Relaxed point defects in CdCa3O4 (C2/m)

Each is one defect in a periodic cell, named by the atoms that it adds and removes. Nearby atoms may have rearranged, and its site needn't be the most stable one. Unless it was free, the lattice is the bulk crystal's, which may come from another functional.

One interstitial Ca atom (Ca28Cd9O36, charge +1, atomic moments summing to 0.7 μB), relaxed in r2SCAN:
73
Lattice="-6.5788 -5.0729 5.746 6.5788 -5.0729 -5.746 10.1366 0 5.7564" pbc="T T T"
Cd 6.564 -5.066 -5.721
O 7.582 -5.084 -3.56
Ca 6.071 -3.374 -2.846
O 4.534 -5.089 -2.17
Ca 2.996 -6.798 -1.419
Ca 8.692 -5.103 -1.432
Ca 3.056 -3.371 -1.395
O 7.263 -3.508 -0.767
O 1.468 -8.431 -0.728
O 7.154 -6.806 -0.744
O 1.543 -5.096 -0.709
O 12.699 -5.084 -0.712
O 1.542 -1.678 -0.722
Cd 5.478 -5.498 -0.195
Cd 5.572 -8.421 0.037
Cd 0.036 -3.379 -0.005
Cd 11.179 -6.753 0.074
O 3.981 -6.81 0.757
O 9.691 -5.125 0.754
O 3.885 -3.504 0.793
Ca 5.968 -3.155 0.878
Ca 8.103 -6.771 1.426
Ca 13.665 -5.069 1.439
Ca 2.529 -1.696 1.413
Ca 2.438 -8.439 1.463
Ca 2.482 -5.107 1.456
Ca 8.46 -3.441 1.527
O 6.582 -5.001 2.127
O 6.598 -8.456 2.158
O 0.977 -6.764 2.206
O 12.188 -6.781 2.211
O 1.024 -3.366 2.152
O 12.163 -3.391 2.186
O 6.702 -1.762 2.358
Ca -0.486 -5.024 2.741
Ca -0.478 -1.711 2.818
Ca 10.598 -8.45 2.865
Ca 5.057 -6.779 2.891
Ca 10.707 -5.115 2.936
Ca 5.092 -0.028 2.864
Ca 4.969 -3.439 3.251
O -2.123 -6.699 3.423
O 3.577 -8.466 3.59
O 9.093 -6.756 3.56
O 3.538 -5.118 3.639
O -2.025 -3.388 3.613
O 9.19 -3.408 3.63
O 3.578 -1.701 3.58
Ca 7.633 -8.469 4.326
Ca 2.042 -6.789 4.347
Ca 7.641 -5.078 4.34
Ca -3.661 -5.004 4.287
Ca 2.056 -3.367 4.321
Ca 7.672 -1.694 4.39
O 0.634 -4.957 4.932
O 6.11 -6.757 4.993
O 6.121 -3.405 5.126
Cd -1.214 -6.084 5.326
Cd 4.633 -8.47 5.716
Cd 10.104 -6.773 5.757
Cd 4.548 -5.116 5.826
O 8.599 -5.064 6.446
O 8.591 -8.461 6.486
O 3.063 -6.774 6.503
O -2.7 -4.929 6.497
O 3.03 -3.384 6.475
O 8.61 -1.696 6.514
Ca 7.056 -6.766 7.137
Ca 1.499 -5.103 7.175
Ca 7.091 -3.388 7.204
O 5.56 -5.058 7.927
Ca 4.1 -6.749 8.666
O 2.544 -5.076 9.327

One interstitial Cd atom (Ca27Cd10O36, charge +2), loosely relaxed in r2SCAN:
73
Lattice="-6.5788 -5.0729 5.746 6.5788 -5.0729 -5.746 10.1366 0 5.7564" pbc="T T T"
O 7.576 -5.072 -3.542
Ca 6.083 -3.382 -2.867
Ca 11.653 -5.077 -2.847
O 4.526 -5.092 -2.179
Ca 2.962 -6.811 -1.431
Ca 8.69 -5.086 -1.415
Ca 3.03 -3.382 -1.405
O 7.184 -6.814 -0.752
O 7.301 -3.386 -0.795
O 1.484 -8.454 -0.716
O 1.54 -5.093 -0.71
O 12.701 -5.085 -0.729
O 1.539 -1.672 -0.711
Cd 5.449 -5.629 -0.266
Cd 5.578 -8.447 0.05
Cd 16.691 -5.066 0.02
Cd 0.025 -3.382 -0.009
Cd 11.161 -6.741 0.078
Cd 5.888 -3.362 0.741
O 3.959 -6.818 0.769
O 9.672 -5.091 0.753
O 3.814 -3.384 0.805
Ca 8.116 -6.755 1.433
Ca 13.659 -5.069 1.423
Ca 2.454 -8.454 1.464
Ca 2.474 -5.1 1.455
Ca 8.417 -3.385 1.511
Ca 2.475 -1.665 1.454
O 6.594 -8.455 2.139
O 6.59 -5.001 2.138
O 0.997 -6.765 2.203
O 12.179 -6.772 2.208
O 1.014 -3.38 2.172
O 12.177 -3.382 2.197
O 6.597 -1.759 2.151
Ca -0.482 -5.042 2.778
Ca -0.484 -1.721 2.786
Ca 10.612 -8.454 2.871
Ca 5.073 -6.76 2.897
Ca 10.683 -5.097 2.923
Ca 4.98 -3.385 3.215
O 3.58 -8.456 3.584
O 9.099 -6.757 3.568
O -2.056 -6.744 3.56
O 3.554 -5.088 3.612
O 9.165 -3.383 3.625
O 3.555 -1.679 3.611
O -2.003 -3.385 3.654
Ca 7.634 -8.456 4.339
Ca 2.109 -6.753 4.331
Ca -3.625 -5.024 4.313
Ca 2.061 -3.382 4.33
Ca 7.646 -5.073 4.353
Ca 7.647 -1.691 4.355
O 6.122 -6.753 5.014
O 0.61 -5.024 4.993
O 6.135 -3.383 5.112
Cd -1.139 -6.181 5.46
Cd 4.638 -8.455 5.734
Cd 10.113 -6.771 5.764
Cd 4.581 -5.097 5.824
O 8.597 -8.454 6.496
O 3.092 -6.748 6.499
O 8.599 -5.068 6.48
O -2.623 -5.015 6.517
O 3.033 -3.381 6.48
O 8.601 -1.695 6.484
Ca 7.078 -6.768 7.167
Ca 1.538 -5.082 7.179
Ca 7.089 -3.382 7.206
O 5.598 -5.064 7.953
Ca 4.103 -6.742 8.668
O 2.523 -5.08 9.315

One interstitial Cd atom (Ca27Cd10O36, charge +1, atomic moments summing to 0.8 μB), loosely relaxed in r2SCAN:
73
Lattice="-6.5788 -5.0729 5.746 6.5788 -5.0729 -5.746 10.1366 0 5.7564" pbc="T T T"
O 7.567 -5.072 -3.542
Ca 6.081 -3.381 -2.824
O 4.496 -5.114 -2.228
Ca 2.964 -6.809 -1.433
Ca 8.699 -5.096 -1.415
Ca 3.056 -3.379 -1.375
O 7.168 -6.825 -0.757
O 7.403 -3.403 -0.8
O 1.478 -8.452 -0.718
O 1.537 -5.099 -0.709
O 12.702 -5.082 -0.733
O 1.538 -1.667 -0.71
Cd 5.435 -5.59 -0.286
Cd 5.572 -8.449 0.034
Cd 16.689 -5.062 0.027
Cd 0.033 -3.381 0
Cd 11.166 -6.748 0.072
O 3.959 -6.834 0.756
O 9.686 -5.105 0.758
Cd 5.909 -3.346 0.768
O 3.753 -3.4 0.872
Ca 8.105 -6.751 1.428
Ca 13.653 -5.068 1.422
Ca 2.45 -8.453 1.468
Ca 2.467 -5.11 1.458
Ca 8.438 -3.388 1.509
Ca 2.479 -1.662 1.452
O 6.601 -8.454 2.145
O 0.983 -6.768 2.207
O 12.171 -6.781 2.202
O 6.627 -4.989 2.2
O 0.994 -3.38 2.177
O 12.171 -3.382 2.195
O 6.646 -1.772 2.239
Ca -0.498 -5.039 2.783
Ca -0.495 -1.72 2.794
Ca 10.605 -8.454 2.87
Ca 5.08 -6.755 2.882
Ca 10.692 -5.096 2.927
Ca 5.086 -0.014 2.879
Ca 4.972 -3.389 3.219
O -2.095 -6.714 3.493
O 3.603 -8.456 3.572
O 9.102 -6.758 3.567
O 3.556 -5.095 3.62
O -2.025 -3.381 3.628
O 9.186 -3.385 3.633
O 3.564 -1.677 3.613
Ca 7.633 -8.456 4.328
Ca 2.109 -6.753 4.338
Ca -3.624 -5.022 4.307
Ca 2.057 -3.381 4.323
Ca 7.65 -5.065 4.35
Ca 7.656 -1.698 4.36
O 6.121 -6.755 5.006
O 0.595 -5.003 4.981
O 6.129 -3.385 5.12
Cd -1.161 -6.208 5.427
Cd 4.635 -8.456 5.722
Cd 10.108 -6.774 5.77
Cd 4.58 -5.092 5.818
O 8.594 -8.454 6.492
O 3.103 -6.738 6.504
O 8.6 -5.066 6.474
O -2.631 -4.988 6.501
O 3.027 -3.381 6.477
O 8.602 -1.695 6.485
Ca 7.069 -6.767 7.159
Ca 1.523 -5.09 7.175
Ca 7.091 -3.382 7.203
O 5.586 -5.055 7.943
Ca 4.11 -6.743 8.672
O 2.528 -5.078 9.317

O in place of one Ca atom (Ca26Cd9O37, charge -2), loosely relaxed in r2SCAN:
72
Lattice="-6.5788 -5.0729 5.746 6.5788 -5.0729 -5.746 10.1366 0 5.7564" pbc="T T T"
Cd 6.603 -5.055 -5.698
O 7.583 -5.06 -3.57
Ca 6.064 -6.768 -2.858
O 4.546 -5.063 -2.179
Ca 3.048 -6.756 -1.421
Ca 8.625 -5.061 -1.413
Ca 3.04 -3.362 -1.431
O 12.725 -5.105 -0.758
O 1.558 -8.411 -0.715
O 7.084 -6.745 -0.715
O 1.511 -5.066 -0.728
O 7.078 -3.385 -0.718
O 1.546 -1.697 -0.744
Cd 11.252 -3.529 -0.078
Cd 11.159 -6.704 -0.035
Cd 5.528 -5.077 0.024
O 3.997 -6.742 0.733
O 9.578 -5.028 0.735
O 3.991 -3.392 0.717
Ca 8.056 -6.844 1.429
Ca 2.47 -5.065 1.438
Ca 13.693 -5.07 1.424
Ca 2.507 -1.691 1.425
Ca 2.51 -8.427 1.453
Ca 7.964 -3.432 1.461
O 6.478 -8.339 2.222
O 1.008 -6.755 2.197
O 12.185 -6.73 2.182
O 6.542 -5.103 2.194
O 1.002 -3.36 2.167
O 12.17 -3.401 2.171
O 6.419 -1.822 2.224
Ca -0.552 -5.062 2.835
Ca -0.52 -8.42 2.895
Ca 5.006 -6.751 2.935
Ca 10.637 -5.06 2.857
Ca 4.985 -3.394 2.886
O 3.508 -8.471 3.585
O -2.069 -6.76 3.554
O 9.118 -6.761 3.555
O 3.462 -5.047 3.593
O -2.064 -3.353 3.551
O 9.118 -3.39 3.566
O 3.497 -1.668 3.56
Ca 7.66 -1.643 4.197
Ca 7.652 -8.479 4.251
Ca -3.531 -5.057 4.321
Ca 7.626 -5.084 4.314
Ca 1.993 -3.411 4.419
Ca 1.995 -6.676 4.494
O 0.389 -5.034 4.884
O 6.16 -6.773 4.997
O 6.159 -3.352 4.988
Cd 4.625 -4.856 5.725
Cd 10.125 -3.351 5.73
Cd 10.123 -6.772 5.751
Cd -0.94 -6.695 5.803
Cd -0.965 -3.412 5.806
O 3.606 -6.748 6.218
O 8.58 -5.065 6.45
O 3.162 -3.211 6.419
O 8.577 -8.413 6.504
O -2.576 -5.058 6.471
O 8.592 -1.699 6.486
O 2.274 -6.457 6.872
Ca 7.028 -6.759 7.152
Ca 7.082 -3.344 7.162
O 5.594 -5.029 7.935
Ca -1.441 -5.074 8.539
Ca 3.971 -6.688 8.556
Ca 4.017 -3.399 8.593
O 2.646 -5.033 9.539

O in place of one Ca atom (Ca26Cd9O37, charge -4), loosely relaxed in r2SCAN:
72
Lattice="-6.5788 -5.0729 5.746 6.5788 -5.0729 -5.746 10.1366 0 5.7564" pbc="T T T"
O 7.587 -5.124 -3.561
Ca 6.085 -3.411 -2.836
O 4.589 -5.096 -2.133
Ca 3.018 -6.729 -1.431
Ca 8.664 -5.154 -1.389
Ca 3.127 -3.364 -1.374
O 7.16 -3.466 -0.785
O 1.567 -8.439 -0.7
O 1.502 -5.07 -0.724
O 12.778 -5.087 -0.713
O 1.631 -1.69 -0.718
O 7.137 -6.713 -0.637
Cd 11.308 -3.557 -0.051
Cd 5.636 -4.949 0.064
Cd 0.055 -0.041 0.056
Cd 5.501 -8.224 0.269
O 9.629 -5.084 0.73
O 3.944 -6.742 0.78
O 3.987 -3.452 0.771
Ca 8.129 -2.897 1.314
Ca 2.5 -8.503 1.444
Ca 8.114 -6.741 1.458
Ca 2.486 -5.072 1.459
Ca 13.737 -5.103 1.471
Ca 2.541 -1.746 1.483
O 0.986 -3.418 2.061
O 1.016 -6.792 2.19
O 12.149 -6.704 2.164
O 6.562 -5.079 2.185
O 6.53 -8.303 2.284
O 12.299 -3.447 2.278
O 6.438 -1.837 2.392
Ca -0.583 -5.104 2.639
Ca 10.648 -5.023 2.827
Ca 4.984 -3.409 2.922
Ca 5.066 -6.725 2.964
Ca -0.497 -1.866 3.011
O -2.308 -3.241 3.365
O 3.599 -8.549 3.518
O -2.015 -6.787 3.523
O 9.162 -6.753 3.573
O 3.463 -5.112 3.624
O 9.15 -3.323 3.556
O 3.562 -1.668 3.579
Ca 7.699 -8.488 4.25
Ca 7.624 -5.03 4.245
Ca 2.172 -6.918 4.326
Ca -3.386 -5.027 4.326
Ca 7.66 -1.662 4.283
O -0.288 -4.425 4.584
Ca 1.812 -3.83 4.81
O 6.235 -6.759 4.97
O 6.082 -3.426 5.006
Cd 10.134 -6.788 5.721
Cd 10.148 -3.346 5.713
Cd 4.561 -1.708 5.698
Cd -0.737 -6.355 5.759
Cd 4.478 -5.108 5.827
O 1.354 -5.858 5.98
O 8.545 -5.08 6.36
O 8.616 -8.441 6.497
O 3.586 -7.036 6.47
O -2.588 -5.098 6.535
O 3.188 -3.266 6.523
O 8.612 -1.718 6.492
Ca 7.042 -6.792 7.135
Ca 7.009 -3.357 7.101
O 5.626 -5.073 7.957
Ca -1.406 -5.104 8.576
Ca 4.057 -3.423 8.621
Ca 4.124 -6.732 8.65
O 2.674 -5.091 9.512

O in place of one Ca atom (Ca26Cd9O37, charge -1, atomic moments summing to 0.9 μB), loosely relaxed in r2SCAN:
72
Lattice="-6.5788 -5.0729 5.746 6.5788 -5.0729 -5.746 10.1366 0 5.7564" pbc="T T T"
Cd 6.603 -5.052 -5.693
O 7.586 -5.058 -3.57
Ca 6.069 -6.766 -2.856
O 4.541 -5.062 -2.184
Ca 3.049 -6.761 -1.421
Ca 8.624 -5.062 -1.419
Ca 3.049 -3.368 -1.426
O 12.719 -5.093 -0.755
O 1.545 -8.426 -0.718
O 7.092 -6.741 -0.716
O 1.514 -5.065 -0.732
O 7.096 -3.379 -0.712
O 1.545 -1.694 -0.74
Cd 11.247 -3.513 -0.071
Cd 11.163 -6.705 -0.035
Cd 5.534 -5.083 0.01
O 4 -6.743 0.733
O 9.587 -5.005 0.731
O 4.003 -3.394 0.717
Ca 2.516 -8.433 1.448
Ca 8.067 -6.862 1.424
Ca 2.473 -5.063 1.432
Ca 13.687 -5.069 1.42
Ca 2.513 -1.691 1.428
Ca 7.956 -3.454 1.467
O 6.48 -8.335 2.228
O 1.014 -6.758 2.195
O 12.183 -6.734 2.178
O 6.556 -5.102 2.191
O 1.006 -3.362 2.166
O 12.151 -3.382 2.157
O 6.442 -1.833 2.221
Ca -0.55 -5.06 2.828
Ca -0.518 -8.427 2.893
Ca 5.01 -6.742 2.911
Ca 10.636 -5.067 2.86
Ca 4.984 -3.398 2.884
O -2.061 -3.358 3.547
O 3.511 -8.442 3.616
O -2.067 -6.76 3.551
O 9.114 -6.76 3.555
O 3.482 -5.06 3.609
O 9.116 -3.388 3.553
O 3.511 -1.667 3.565
Ca 7.643 -8.475 4.246
Ca 7.655 -1.649 4.21
Ca -3.523 -5.054 4.323
Ca 7.628 -5.088 4.312
Ca 1.962 -6.678 4.419
Ca 1.994 -3.415 4.413
O 0.395 -5.041 4.88
O 6.088 -6.754 5.029
O 6.161 -3.355 4.985
Cd 10.127 -6.77 5.744
Cd 4.653 -4.874 5.709
Cd 10.127 -3.36 5.739
Cd -0.949 -6.697 5.795
Cd -0.959 -3.415 5.803
O 3.471 -6.713 6.291
O 8.58 -5.065 6.445
O 3.177 -3.239 6.408
O 8.582 -8.421 6.487
O -2.576 -5.058 6.472
O 8.6 -1.691 6.477
O 2.245 -6.386 6.924
Ca 7.051 -6.76 7.158
Ca 7.086 -3.344 7.161
O 5.585 -5.05 7.911
Ca -1.431 -5.073 8.538
Ca 4.014 -6.709 8.631
Ca 4.024 -3.398 8.584
O 2.645 -5.043 9.521

O in place of one Ca atom (Ca26Cd9O37, charge -3, atomic moments summing to 0.9 μB), loosely relaxed in r2SCAN:
72
Lattice="-6.5788 -5.0729 5.746 6.5788 -5.0729 -5.746 10.1366 0 5.7564" pbc="T T T"
O 7.591 -5.088 -3.559
Ca 6.069 -3.367 -2.846
O 4.584 -5.081 -2.156
Ca 3.052 -6.757 -1.432
Ca 8.654 -5.119 -1.391
Ca 3.11 -3.365 -1.394
O 1.577 -8.442 -0.714
O 7.11 -6.741 -0.686
O 1.519 -5.074 -0.725
O 12.736 -5.084 -0.721
O 7.112 -3.375 -0.725
O 1.598 -1.704 -0.715
Cd 5.595 -5.006 0.048
Cd 11.263 -3.494 -0.039
Cd 0.047 -0.015 0.043
Cd 5.535 -8.351 0.151
O 3.998 -6.748 0.743
O 9.587 -5.066 0.746
O 4.013 -3.424 0.758
Ca 2.51 -8.473 1.438
Ca 8.101 -6.795 1.443
Ca 2.49 -5.07 1.441
Ca 8.128 -3.196 1.41
Ca 13.715 -5.083 1.45
Ca 2.542 -1.73 1.468
O 1.004 -3.399 2.131
O 1.018 -6.777 2.176
O 12.187 -6.72 2.193
O 6.601 -5.06 2.165
O 12.247 -3.433 2.239
O 6.501 -8.311 2.258
O 6.458 -1.841 2.313
Ca -0.586 -5.081 2.696
Ca 10.65 -5.055 2.846
Ca 5.054 -6.729 2.931
Ca 5.001 -3.414 2.933
Ca -0.493 -1.758 2.923
O 3.552 -8.506 3.542
O -2.06 -6.789 3.487
O -2.146 -3.32 3.458
O 9.141 -6.766 3.572
O 3.48 -5.095 3.597
O 9.136 -3.357 3.572
O 3.533 -1.678 3.582
Ca 7.672 -8.49 4.247
Ca -3.427 -5.073 4.335
Ca 7.607 -5.057 4.283
Ca 7.655 -1.663 4.272
Ca 2.112 -6.826 4.364
Ca 1.918 -3.625 4.626
O -0.022 -4.785 4.731
O 6.172 -6.765 4.985
O 6.113 -3.403 5.013
Cd 10.137 -6.787 5.724
Cd 10.147 -3.357 5.733
Cd 4.597 -1.673 5.703
Cd 4.439 -5.097 5.833
Cd -0.74 -6.552 5.878
O 1.521 -5.562 6.078
O 8.559 -5.074 6.385
O 8.607 -8.437 6.488
O 3.395 -7.016 6.46
O -2.571 -5.083 6.522
O 3.22 -3.217 6.479
O 8.605 -1.712 6.492
Ca 7.039 -6.784 7.134
Ca 7.031 -3.365 7.136
O 5.602 -5.074 7.949
Ca 4.076 -6.739 8.629
Ca -1.424 -5.076 8.578
Ca 4.044 -3.42 8.612
O 2.657 -5.085 9.509

O in place of one Cd atom (Ca27Cd8O37, charge -2), loosely relaxed in r2SCAN:
72
Lattice="-6.5788 -5.0729 5.746 6.5788 -5.0729 -5.746 10.1366 0 5.7564" pbc="T T T"
O 7.755 -5.047 -3.402
O 4.588 -5.076 -2.213
Ca 3.108 -6.756 -1.449
Ca 8.673 -5.064 -1.385
Ca 3.127 -3.391 -1.447
O 1.646 -8.341 -0.782
O 1.66 -1.831 -0.784
O 7.111 -6.761 -0.739
O 1.577 -5.097 -0.75
O 12.671 -5.072 -0.731
O 7.116 -3.366 -0.719
Cd 0.12 -3.437 -0.061
Cd 0.01 -6.857 -0.009
Cd 5.606 -5.065 -0.026
O 4.07 -6.742 0.722
O 4.066 -3.394 0.726
O 9.618 -5.064 0.765
Ca 2.481 -8.48 1.381
Ca 8.09 -6.769 1.425
Ca 2.538 -5.077 1.402
Ca 13.649 -5.013 1.416
Ca 8.096 -3.361 1.435
Ca 2.475 -1.648 1.377
O 6.582 -8.438 2.155
O 1.048 -6.754 2.161
O 12.168 -6.755 2.162
O 6.618 -5.065 2.179
O 1.051 -3.374 2.153
O 12.142 -3.367 2.178
O 6.598 -1.685 2.176
Ca -0.472 -8.501 2.742
Ca -0.454 -1.605 2.734
Ca -0.521 -5.058 2.832
Ca 5.083 -6.763 2.872
Ca 10.656 -5.079 2.88
Ca 5.085 -3.366 2.871
Ca 10.607 -8.486 2.957
Ca 10.613 -1.645 2.969
O 3.571 -8.434 3.58
O 9.104 -6.756 3.562
O -2.007 -6.747 3.57
O 3.535 -5.065 3.553
O -2.025 -3.392 3.561
O 9.115 -3.377 3.573
O 3.569 -1.696 3.574
Ca 2.043 -6.768 4.295
Ca 2.046 -3.361 4.293
Ca 7.699 -8.5 4.383
Ca -3.592 -5.079 4.363
Ca 7.635 -5.062 4.352
Ca 7.725 -1.604 4.372
O 6.087 -6.74 5.016
O 0.53 -5.063 4.966
O 6.085 -3.392 5.022
Cd -1.01 -6.766 5.711
Cd 4.531 -5.071 5.736
Cd -1.013 -3.366 5.701
Cd 4.576 -8.432 5.756
Cd 4.579 -1.695 5.751
O 8.989 -0.703 6.279
O 3.03 -6.764 6.446
O 3.032 -3.361 6.441
O 8.49 -8.239 6.523
O -2.527 -5.068 6.466
O 8.594 -5.054 6.472
O 8.528 -2.109 6.508
Ca 1.481 -5.059 7.111
Ca 7.031 -6.723 7.194
Ca 6.959 -3.47 7.219
O 5.527 -5.078 7.964
Ca -1.503 -5.065 8.613
O 2.45 -5.044 9.1

O in place of one Cd atom (Ca27Cd8O37, charge -4), loosely relaxed in r2SCAN:
72
Lattice="-6.5788 -5.0729 5.746 6.5788 -5.0729 -5.746 10.1366 0 5.7564" pbc="T T T"
O 7.74 -5.164 -3.451
O 4.662 -5.084 -2.24
Ca 3.243 -6.703 -1.463
Ca 3.153 -3.422 -1.529
Ca 8.652 -5.076 -1.423
O 2.314 -8.489 -1.059
O 1.613 -5.059 -0.759
O 1.695 -1.83 -0.791
O 7.135 -6.789 -0.717
O 12.608 -5.158 -0.718
O 7.167 -3.406 -0.672
Cd 5.653 -5.07 -0.054
Cd 5.634 -1.76 -0.057
O 0.034 -8.513 0.017
Cd 11.18 -3.402 0.03
Cd 0 -3.179 -0.001
O 4.11 -6.721 0.719
O 4.089 -3.414 0.694
O 9.578 -5.108 0.763
Ca 2.215 -8.545 1.103
Ca 13.517 -5.216 1.447
Ca 2.579 -5.092 1.393
Ca 2.53 -1.681 1.372
Ca 8.085 -6.825 1.469
Ca 8.106 -3.394 1.454
O 6.56 -8.477 2.142
O 1.082 -3.404 2.108
O 12.05 -6.809 2.24
O 1.116 -6.708 2.189
O 6.597 -5.081 2.197
O 11.947 -3.403 2.248
O 6.581 -1.738 2.185
Ca -0.536 -8.552 2.333
Ca -0.443 -5.108 2.839
Ca -0.435 -1.667 2.766
Ca 5.066 -6.824 2.875
Ca 10.587 -5.109 2.913
Ca 5.069 -3.398 2.877
Ca 10.574 -1.669 2.986
Ca 10.67 -8.557 3.434
O -1.908 -6.823 3.502
O -1.794 -3.402 3.502
O 3.583 -8.477 3.629
O 9.026 -6.713 3.573
O 3.542 -5.082 3.558
O 9.06 -3.406 3.643
O 3.556 -1.738 3.569
Ca 2.055 -6.826 4.285
Ca -3.366 -5.232 4.298
Ca 2.031 -3.395 4.299
Ca 7.556 -5.088 4.361
Ca 7.609 -1.682 4.384
Ca 7.874 -8.539 4.605
O 6.032 -6.725 5.027
O 0.558 -5.109 4.995
O 6.049 -3.414 5.06
Cd -1.047 -3.402 5.722
Cd 10.124 -6.442 5.756
Cd 4.487 -5.069 5.81
Cd 4.506 -1.759 5.812
O 2.969 -3.404 6.425
O 3.003 -6.787 6.476
O -2.467 -5.159 6.464
O 8.523 -5.052 6.513
O 8.443 -1.83 6.544
O 7.848 -8.48 6.766
Ca 6.896 -6.712 7.21
Ca 1.488 -5.077 7.178
Ca 6.981 -3.422 7.292
O 5.474 -5.091 7.985
Ca -1.514 -5.072 8.621
O 2.399 -5.163 9.21

O in place of one Cd atom (Ca27Cd8O37, charge -1, atomic moments summing to 0.9 μB), loosely relaxed in r2SCAN:
72
Lattice="-6.5788 -5.0729 5.746 6.5788 -5.0729 -5.746 10.1366 0 5.7564" pbc="T T T"
O 7.708 -5.074 -3.406
Ca 6.168 -6.724 -2.855
O 4.598 -5.088 -2.244
Ca 3.111 -6.754 -1.447
Ca 8.676 -5.067 -1.385
Ca 3.13 -3.402 -1.446
O 1.645 -8.348 -0.788
O 1.651 -1.84 -0.781
O 7.121 -6.775 -0.707
O 1.58 -5.104 -0.749
O 12.652 -5.071 -0.729
O 7.11 -3.375 -0.714
Cd 0.129 -3.453 -0.056
Cd 0.028 -6.869 -0.013
Cd 5.604 -5.065 0.003
O 4.074 -6.754 0.718
O 4.063 -3.399 0.723
O 9.615 -5.07 0.771
Ca 2.467 -8.493 1.38
Ca 8.093 -6.774 1.441
Ca 2.539 -5.09 1.404
Ca 13.623 -4.992 1.414
Ca 8.097 -3.375 1.429
Ca 2.46 -1.656 1.382
O 6.592 -8.452 2.175
O 1.041 -6.762 2.156
O 12.181 -6.747 2.152
O 6.618 -5.069 2.188
O 1.042 -3.386 2.157
O 12.149 -3.371 2.173
O 6.587 -1.692 2.164
Ca -0.465 -8.493 2.79
Ca -0.513 -5.072 2.845
Ca 5.057 -10.137 2.861
Ca 5.081 -6.77 2.874
Ca 10.651 -5.079 2.886
Ca 5.069 -3.379 2.866
Ca 10.623 -8.479 2.95
Ca 10.625 -1.659 2.968
O -2.006 -3.372 3.534
O 3.559 -8.439 3.575
O 9.114 -6.768 3.587
O -2.014 -6.75 3.567
O 3.539 -5.074 3.562
O 9.109 -3.366 3.602
O 3.563 -1.703 3.577
Ca 2.047 -6.774 4.304
Ca 7.635 -5.072 4.346
Ca 2.064 -3.377 4.308
Ca 7.605 -1.652 4.276
Ca 7.668 -8.493 4.369
Ca -3.586 -5.078 4.359
O 6.096 -6.744 5.027
O 0.527 -5.067 4.98
O 6.109 -3.377 5.027
Cd -1.014 -6.768 5.714
Cd 4.54 -5.077 5.746
Cd -1.015 -3.383 5.73
Cd 4.562 -8.429 5.753
Cd 4.562 -1.695 5.753
O 8.983 -0.586 5.95
O 8.494 -8.287 6.533
O 3.028 -6.767 6.461
O -2.536 -5.072 6.462
O 8.607 -5.009 6.472
O 3.038 -3.376 6.462
O 8.592 -1.845 6.519
Ca 1.481 -5.067 7.11
Ca 7.043 -6.714 7.196
Ca 7.001 -3.428 7.204
O 5.558 -5.058 7.946
O 2.446 -5.07 9.146

O in place of one Cd atom (Ca27Cd8O37, charge -3, atomic moments summing to 0.9 μB), loosely relaxed in r2SCAN:
72
Lattice="-6.5788 -5.0729 5.746 6.5788 -5.0729 -5.746 10.1366 0 5.7564" pbc="T T T"
O 7.736 -5.15 -3.412
O 4.634 -5.084 -2.222
Ca 3.199 -6.734 -1.458
Ca 3.131 -3.425 -1.482
Ca 8.658 -5.089 -1.394
O 2.054 -8.446 -0.94
O 1.675 -1.834 -0.788
O 7.122 -6.798 -0.709
O 1.587 -5.074 -0.746
O 12.638 -5.124 -0.722
O 7.137 -3.403 -0.703
O 0.019 -8.635 0.001
Cd 5.628 -5.082 -0.038
Cd 11.16 -3.401 0.016
Cd 5.603 -1.745 -0.044
O 4.084 -6.75 0.729
O 4.075 -3.414 0.711
O 9.595 -5.097 0.767
Ca 2.352 -8.535 1.259
Ca 13.591 -5.168 1.431
Ca 2.56 -5.088 1.402
Ca 8.094 -3.393 1.441
Ca 2.5 -1.683 1.378
Ca 8.091 -6.815 1.459
O 1.057 -3.407 2.139
O 6.575 -8.475 2.168
O 12.096 -6.805 2.215
O 1.083 -6.727 2.185
O 6.603 -5.087 2.188
O 12.049 -3.408 2.21
O 6.581 -1.732 2.171
Ca -0.485 -8.542 2.532
Ca -0.453 -1.673 2.783
Ca 5.069 -6.81 2.877
Ca -0.482 -5.097 2.856
Ca 10.624 -5.098 2.897
Ca 5.071 -3.398 2.876
Ca 5.07 -0.012 2.877
Ca 10.595 -1.674 2.968
Ca 10.617 -8.543 3.221
O -1.956 -6.805 3.536
O -1.907 -3.407 3.537
O 3.559 -8.476 3.584
O 9.057 -6.726 3.572
O 3.537 -5.085 3.564
O 9.082 -3.408 3.612
O 3.559 -1.733 3.579
Ca 2.049 -6.811 4.294
Ca -3.449 -5.173 4.321
Ca 2.043 -3.392 4.31
Ca 7.576 -5.086 4.351
Ca 7.635 -1.683 4.375
Ca 7.775 -8.532 4.478
O 6.056 -6.753 5.024
O 0.542 -5.097 4.99
O 6.062 -3.417 5.042
Cd -1.027 -3.401 5.734
Cd 10.134 -6.5 5.755
Cd 4.511 -5.081 5.792
Cd 10.137 -3.198 5.754
Cd 4.536 -1.745 5.798
O 3.015 -6.796 6.464
O -2.5 -5.125 6.476
O 8.552 -5.07 6.498
O 3.002 -3.402 6.452
O 8.465 -1.831 6.539
O 8.092 -8.443 6.679
Ca 6.943 -6.736 7.21
Ca 1.483 -5.084 7.151
Ca 7.007 -3.422 7.233
O 5.505 -5.085 7.974
O 2.403 -5.155 9.17
